Relaxed structures: Fm-3m NiO(100) on P63/mmc CuAlO2(10-10)

2 cells of NiO(100) on 1 of CuAlO2(10-10), with [011] along [1-210]; the film is strained by −3.5% and −3.6% in the plane and +2.1% along its normal. The learned potential PET-MAD placed the film on the substrate, for up to three pairs of terminations. DFT then relaxed up to 6 Å on each side of the interface, with the rest of the substrate held and the rest of the film rigid, and the same atoms of each slab alone.

The interface (16 Al, 16 Cu, 36 Ni and 68 O atoms), relaxed in r2SCAN+rVV10:
136
Lattice="2.8335 0 0 0 11.297 0 0 0 51.84" pbc="T T F"
O 0 0.961 6.826
Cu 0 2.819 6.797
O 2.831 4.678 6.828
Al 1.416 0.203 7.645
Al 1.415 5.437 7.644
O 2.831 6.596 8.354
O 2.833 10.343 8.356
Cu 2.831 8.469 8.454
O 1.417 0.965 9.332
Cu 1.416 2.822 9.33
O 1.416 4.679 9.332
Al 2.833 5.67 10.09
Al 2.833 11.273 10.091
O 1.416 6.624 10.903
Cu 1.418 8.472 10.895
O 1.417 10.319 10.905
O 0 0.956 11.736
Cu 0.001 2.824 11.733
O 2.833 4.691 11.736
Al 1.417 0 12.553
Al 1.417 5.649 12.553
O 0 6.611 13.371
Cu 0 8.473 13.371
O 0 10.334 13.371
O 1.417 0.963 14.189
Cu 1.417 2.824 14.189
O 1.417 4.686 14.189
Al 0 0 15.007
Al 0 5.649 15.007
O 1.417 6.611 15.825
Cu 1.417 8.473 15.825
O 1.417 10.334 15.825
O 0 0.963 16.643
Cu 0 2.824 16.643
O 0 4.686 16.643
Al 1.417 0 17.461
Al 1.417 5.649 17.461
O 0 6.611 18.279
Cu 0 8.473 18.279
O 0 10.334 18.279
O 1.417 0.963 19.097
Cu 1.417 2.824 19.097
O 1.417 4.686 19.097
Al 0 0 19.915
Al 0 5.649 19.915
O 1.417 6.603 20.742
O 1.417 10.343 20.743
Cu 1.417 8.473 20.755
O 0.001 0.977 21.577
Cu 0.001 2.825 21.583
O 0 4.673 21.578
Al 1.417 0.023 22.392
Al 1.417 5.627 22.392
O 0.001 6.6 23.17
Cu 0.001 8.474 23.188
O 0.001 10.347 23.17
O 1.418 0.962 24.143
Cu 1.418 2.825 24.069
O 1.418 4.688 24.142
Al 0.001 5.807 24.853
Al 0.001 11.14 24.853
Cu 1.418 8.473 25.517
O 1.418 6.617 25.644
O 1.418 10.328 25.643
Ni 1.42 7.01 27.805
O 0.003 8.47 27.839
Ni 1.42 9.929 27.804
O 0.003 0.053 27.908
O 0.003 2.821 27.904
O 0.003 5.589 27.914
Ni 1.42 1.427 27.952
Ni 1.42 4.208 27.952
Ni 0.004 8.48 29.939
Ni 0.004 0 29.995
O 1.421 1.426 30.03
Ni 0.004 2.833 30.03
O 1.421 4.243 30.034
Ni 0.004 5.665 30.002
O 1.421 7.071 29.976
O 1.421 9.892 29.971
O 0.004 0.01 32.129
Ni 1.421 1.421 32.141
O 0.004 2.838 32.145
Ni 1.421 4.256 32.142
O 0.004 5.667 32.133
Ni 1.421 7.083 32.113
O 0.004 8.488 32.119
Ni 1.421 9.893 32.112
Ni 0.004 0.023 34.252
O 1.421 1.435 34.252
Ni 0.004 2.848 34.252
O 1.421 4.26 34.252
Ni 0.004 5.672 34.252
O 1.421 7.084 34.252
Ni 0.004 8.496 34.252
O 1.421 9.908 34.252
O 0.004 0.028 36.37
Ni 1.421 1.44 36.37
O 0.004 2.852 36.37
Ni 1.421 4.265 36.37
O 0.004 5.677 36.37
Ni 1.421 7.089 36.37
O 0.004 8.501 36.37
Ni 1.421 9.913 36.37
Ni 0.004 0.033 38.489
O 1.421 1.445 38.489
Ni 0.004 2.857 38.489
O 1.421 4.269 38.489
Ni 0.004 5.682 38.489
O 1.421 7.094 38.489
Ni 0.004 8.506 38.489
O 1.421 9.918 38.489
O 0.003 0.033 40.621
Ni 1.42 1.445 40.643
O 0.003 2.857 40.621
Ni 1.42 4.269 40.643
O 0.003 5.681 40.621
Ni 1.42 7.094 40.643
O 0.003 8.506 40.621
Ni 1.42 9.918 40.643
Ni 0.002 0.033 42.788
O 1.419 1.445 42.767
Ni 0.002 2.857 42.788
O 1.419 4.269 42.768
Ni 0.002 5.681 42.788
O 1.419 7.093 42.767
Ni 0.002 8.506 42.788
O 1.419 9.918 42.768
O 0.002 0.032 44.94
Ni 1.419 1.445 44.934
O 0.002 2.858 44.941
Ni 1.419 4.27 44.935
O 0.002 5.681 44.94
Ni 1.419 7.093 44.934
O 0.002 8.506 44.941
Ni 1.419 9.918 44.935

The strained slab of Fm-3m NiO(100) alone (36 Ni and 36 O atoms), relaxed in r2SCAN+rVV10:
72
Lattice="2.8335 0 0 0 11.297 0 0 0 30.24" pbc="T T F"
Ni 1.421 1.405 6.635
O 0.004 2.82 6.623
Ni 1.421 4.229 6.635
O 0.004 5.644 6.623
Ni 1.421 7.053 6.635
O 0.004 8.468 6.623
Ni 1.421 9.877 6.635
O 0.004 11.292 6.623
Ni 0.004 0.007 8.721
O 1.421 1.42 8.735
Ni 0.004 2.831 8.721
O 1.421 4.244 8.736
Ni 0.004 5.656 8.721
O 1.421 7.069 8.736
Ni 0.004 8.48 8.721
O 1.421 9.893 8.735
O 0.005 0.007 10.87
Ni 1.422 1.42 10.863
O 0.005 2.831 10.869
Ni 1.422 4.244 10.863
O 0.005 5.656 10.869
Ni 1.422 7.068 10.863
O 0.005 8.48 10.869
Ni 1.422 9.892 10.863
Ni 0.006 0.007 13.002
O 1.423 1.419 13.002
Ni 0.006 2.831 13.002
O 1.423 4.243 13.002
Ni 0.006 5.655 13.002
O 1.423 7.068 13.002
Ni 0.006 8.48 13.002
O 1.423 9.892 13.002
O 0.006 0.012 15.121
Ni 1.423 1.424 15.121
O 0.006 2.836 15.121
Ni 1.423 4.248 15.121
O 0.006 5.66 15.121
Ni 1.423 7.072 15.121
O 0.006 8.485 15.121
Ni 1.423 9.897 15.121
Ni 0.006 0.017 17.239
O 1.423 1.429 17.239
Ni 0.006 2.841 17.239
O 1.423 4.253 17.239
Ni 0.006 5.665 17.239
O 1.423 7.077 17.239
Ni 0.006 8.49 17.239
O 1.423 9.902 17.239
O 0.005 0.017 19.372
Ni 1.422 1.429 19.393
O 0.005 2.841 19.372
Ni 1.421 4.253 19.393
O 0.005 5.665 19.372
Ni 1.422 7.077 19.393
O 0.005 8.489 19.372
Ni 1.421 9.902 19.393
Ni 0.004 0.017 21.539
O 1.42 1.429 21.517
Ni 0.004 2.841 21.539
O 1.421 4.253 21.518
Ni 0.004 5.665 21.539
O 1.42 7.077 21.517
Ni 0.004 8.489 21.539
O 1.421 9.901 21.518
O 0.004 0.016 23.691
Ni 1.42 1.429 23.685
O 0.004 2.841 23.691
Ni 1.42 4.253 23.685
O 0.004 5.665 23.691
Ni 1.42 7.077 23.685
O 0.004 8.49 23.691
Ni 1.42 9.902 23.685
